Relaxed structures: F-43m TbNiSb(110) on I-42d CuGaS2(110)

3 cells of TbNiSb(110) on 2 of CuGaS2(110), with [1-1-2] along [1-10]; the film is strained by −3.0% and −4.4% in the plane and +2.7% along its normal. The learned potential PET-MAD placed the film on the substrate, for up to three pairs of terminations. DFT then relaxed up to 6 Å on each side of the interface, with the rest of the substrate held and the rest of the film rigid, and the same atoms of each slab alone.

The interface (24 Cu, 24 Ga, 30 Ni, 48 S, 30 Sb and 30 Tb atoms), relaxed in r2SCAN+rVV10:
186
Lattice="4.3727 6.0972 0 -8.5019 6.0972 0 0 0 57.6" pbc="T T F"
S -3.189 2.337 6.83
S -5.254 8.434 6.83
S -7.486 5.406 7.155
S -1.048 5.406 7.155
Cu -1.369 3.237 7.684
Ga -5.573 6.471 7.675
Ga 0.864 6.471 7.675
Cu -3.434 9.334 7.684
Cu -6.149 8.968 8.852
Cu 0.289 8.968 8.852
S -4.242 5.25 9.03
S 2.195 5.25 9.03
Ga -2.126 6.092 9.027
Ga 4.312 6.092 9.027
S 0.088 2.283 9.062
S -1.976 8.38 9.062
S -3.174 2.287 10.896
Ga -1.013 3.061 10.906
S -7.455 5.346 10.913
S -1.018 5.346 10.913
Cu -5.294 6.093 10.891
Cu 1.143 6.093 10.891
S -5.239 8.384 10.896
Ga -3.078 9.158 10.906
Cu 0 0 12.782
S 0.029 2.285 12.784
Ga -4.251 3.049 12.782
Ga 2.186 3.049 12.782
S -4.22 5.337 12.78
S 2.218 5.337 12.78
Cu -2.065 6.097 12.782
S -2.035 8.382 12.784
S -3.187 2.288 14.66
Cu -1.032 3.049 14.658
S -1.003 5.334 14.656
Ga -5.283 6.097 14.658
Ga 1.154 6.097 14.658
S -5.252 8.385 14.66
Cu -3.097 9.146 14.658
S -3.067 11.431 14.656
Ga 0 0 16.534
S 0.031 2.288 16.532
Cu -4.251 3.049 16.534
Cu 2.186 3.049 16.534
S -4.221 5.334 16.535
S 2.216 5.334 16.535
Ga -2.065 6.097 16.534
S -2.033 8.385 16.532
Ga -1.032 3.049 18.41
S -7.438 5.337 18.411
S -1.001 5.337 18.411
Cu -5.283 6.097 18.41
Cu 1.154 6.097 18.41
S -5.254 8.382 18.408
S 1.183 8.382 18.408
Ga -3.097 9.146 18.41
Cu 0 0 20.285
S 0.029 2.285 20.287
Ga -4.251 3.049 20.285
Ga 2.186 3.049 20.285
S -4.22 5.337 20.284
S 2.218 5.337 20.284
Cu -2.065 6.097 20.285
S -2.035 8.382 20.287
S -3.187 2.288 22.163
Cu -1.032 3.049 22.161
S -1.003 5.334 22.159
Ga -5.283 6.097 22.161
Ga 1.154 6.097 22.161
S -5.252 8.385 22.163
Cu -3.097 9.146 22.161
S -3.067 11.431 22.159
Ga -0.034 0.07 23.988
Cu 2.109 3.073 23.993
S -4.158 5.3 23.964
S -2.009 8.385 23.985
S -0.034 2.342 24.084
S 2.216 5.355 24.079
Ga -1.992 6.105 24.074
Cu 0.152 9.11 24.085
Cu -5.336 6.234 25.666
S -7.437 5.363 25.826
Ga -3.198 9.13 25.77
S -0.821 5.368 25.928
Ga -1.145 3.092 25.985
S 1.115 8.335 25.994
S -5.362 8.51 25.975
Cu 1.384 6.044 26.203
S -3.881 5.378 27.292
Cu 4.155 6.204 27.445
S -2.24 8.599 27.703
Cu -1.797 6.349 27.764
S -0.111 2.297 27.868
Ga -4.27 3.128 27.976
Ga -5.343 7.117 27.993
S 2.31 5.245 28.172
Tb -4.642 9.625 29.579
Tb -2.034 1.491 29.698
Tb -3.494 5.503 29.987
Sb -0.637 6.535 30.147
Ni 1.446 5.022 30.246
Ni -5.729 7.135 30.229
Sb -6.354 4.625 30.332
Ni 0.094 9.03 30.269
Sb 0.908 2.641 30.394
Ni -0.779 1.994 32.272
Sb 2.853 5.549 32.304
Sb -4.294 7.635 32.325
Sb -2.896 3.485 32.351
Ni -2.205 6.054 32.368
Ni -3.552 10.124 32.358
Tb -0.046 4.592 32.493
Tb -7.147 6.559 32.517
Tb -1.383 8.564 32.462
Sb 0.666 2.526 34.728
Ni 1.408 5.059 34.725
Tb -3.563 5.564 34.663
Sb -0.716 6.588 34.749
Ni -5.719 7.087 34.733
Tb 2.205 7.588 34.657
Ni 0.04 9.112 34.72
Tb -4.936 9.633 34.672
Sb -2.085 10.629 34.73
Ni -0.79 2 36.989
Sb -2.906 3.529 36.987
Tb -0.002 4.546 36.989
Sb 2.843 5.561 36.987
Ni -2.166 6.064 36.989
Tb -7.128 6.578 36.989
Sb -4.282 7.594 36.987
Tb -1.379 8.611 36.989
Ni -3.543 10.129 36.989
Sb 0.657 2.513 39.28
Ni 1.397 5.048 39.281
Tb -3.565 5.562 39.282
Sb -0.719 6.578 39.28
Ni -5.729 7.08 39.281
Tb 2.184 7.594 39.282
Ni 0.02 9.113 39.281
Tb -4.941 9.627 39.282
Sb -2.096 10.643 39.28
Ni -0.79 2 41.573
Sb -2.906 3.529 41.572
Tb -0.002 4.546 41.574
Sb 2.843 5.561 41.572
Ni -2.166 6.064 41.573
Tb -7.128 6.578 41.574
Sb -4.282 7.594 41.572
Tb -1.379 8.611 41.574
Ni -3.543 10.129 41.573
Sb 0.657 2.513 43.864
Ni 1.397 5.048 43.866
Tb -3.565 5.562 43.866
Sb -0.719 6.578 43.864
Ni -5.729 7.08 43.866
Tb 2.184 7.594 43.866
Ni 0.02 9.113 43.866
Tb -4.941 9.627 43.866
Sb -2.096 10.643 43.864
Ni -0.79 2 46.158
Sb -2.906 3.529 46.157
Tb -0.002 4.546 46.158
Sb 2.843 5.561 46.157
Ni -2.166 6.064 46.158
Tb -7.128 6.578 46.158
Sb -4.282 7.594 46.157
Tb -1.379 8.611 46.158
Ni -3.543 10.129 46.158
Ni 1.377 5.038 48.442
Tb -3.569 5.557 48.432
Ni -5.749 7.071 48.442
Tb 2.18 7.59 48.432
Ni 0 9.103 48.442
Tb -4.946 9.622 48.432
Sb 0.667 2.517 48.454
Sb -0.709 6.582 48.454
Sb -2.086 10.647 48.454
Ni -0.838 1.979 50.544
Ni -2.214 6.044 50.544
Ni -3.59 10.109 50.544
Sb -2.861 3.55 50.813
Tb 0.037 4.559 50.763
Sb 2.888 5.582 50.813
Tb -7.088 6.591 50.763
Sb -4.238 7.615 50.813
Tb -1.339 8.624 50.763

The strained slab of F-43m TbNiSb(110) alone (30 Ni, 30 Sb and 30 Tb atoms), relaxed in r2SCAN+rVV10:
90
Lattice="4.3727 6.0972 0 -8.5019 6.0972 0 0 0 34.56" pbc="T T F"
Sb 0.689 2.561 6.869
Sb -0.687 6.625 6.869
Sb -2.064 10.69 6.869
Tb -3.538 5.596 6.963
Tb 2.211 7.629 6.963
Tb -4.914 9.661 6.963
Ni 1.389 5.073 7.193
Ni -5.736 7.105 7.193
Ni 0.013 9.138 7.193
Sb -2.867 3.567 9.244
Sb 2.882 5.6 9.244
Sb -4.244 7.632 9.244
Ni -0.822 2.01 9.253
Tb 0.023 4.576 9.259
Ni -2.198 6.075 9.253
Tb -7.103 6.609 9.259
Tb -1.354 8.641 9.259
Ni -3.575 10.14 9.253
Tb -3.553 5.591 11.543
Tb 2.196 7.624 11.543
Tb -4.929 9.656 11.543
Sb 0.67 2.542 11.552
Ni 1.417 5.081 11.559
Sb -0.707 6.607 11.552
Ni -5.708 7.114 11.559
Ni 0.041 9.146 11.559
Sb -2.083 10.672 11.552
Ni -0.771 2.031 13.835
Sb -2.887 3.561 13.834
Tb 0.016 4.578 13.835
Sb 2.862 5.593 13.834
Ni -2.148 6.096 13.835
Tb -7.109 6.61 13.835
Sb -4.263 7.626 13.834
Tb -1.36 8.643 13.835
Ni -3.524 10.161 13.835
Sb 0.676 2.545 16.126
Ni 1.415 5.08 16.127
Tb -3.546 5.594 16.128
Sb -0.701 6.61 16.126
Ni -5.71 7.112 16.127
Tb 2.203 7.626 16.128
Ni 0.039 9.145 16.127
Tb -4.923 9.659 16.128
Sb -2.077 10.675 16.126
Ni -0.771 2.031 18.42
Sb -2.887 3.561 18.418
Tb 0.016 4.578 18.42
Sb 2.862 5.593 18.418
Ni -2.148 6.096 18.42
Tb -7.109 6.61 18.42
Sb -4.263 7.626 18.418
Tb -1.36 8.643 18.42
Ni -3.524 10.161 18.42
Sb 0.676 2.545 20.711
Ni 1.415 5.08 20.712
Tb -3.546 5.594 20.712
Sb -0.701 6.61 20.711
Ni -5.71 7.112 20.712
Tb 2.203 7.626 20.712
Ni 0.039 9.145 20.712
Tb -4.923 9.659 20.712
Sb -2.077 10.675 20.711
Ni -0.771 2.031 23.004
Sb -2.887 3.561 23.003
Tb 0.016 4.578 23.005
Sb 2.862 5.593 23.003
Ni -2.148 6.096 23.004
Tb -7.109 6.61 23.005
Sb -4.263 7.626 23.003
Tb -1.36 8.643 23.005
Ni -3.524 10.161 23.004
Sb 0.686 2.549 25.3
Ni 1.395 5.071 25.288
Tb -3.55 5.589 25.279
Sb -0.691 6.614 25.3
Ni -5.73 7.103 25.288
Tb 2.199 7.622 25.279
Ni 0.019 9.135 25.288
Tb -4.927 9.654 25.279
Sb -2.067 10.679 25.3
Ni -0.819 2.011 27.39
Ni -2.195 6.076 27.39
Ni -3.572 10.141 27.39
Tb 0.056 4.591 27.609
Tb -7.07 6.623 27.609
Tb -1.321 8.656 27.609
Sb -2.843 3.582 27.659
Sb 2.906 5.614 27.659
Sb -4.219 7.647 27.659
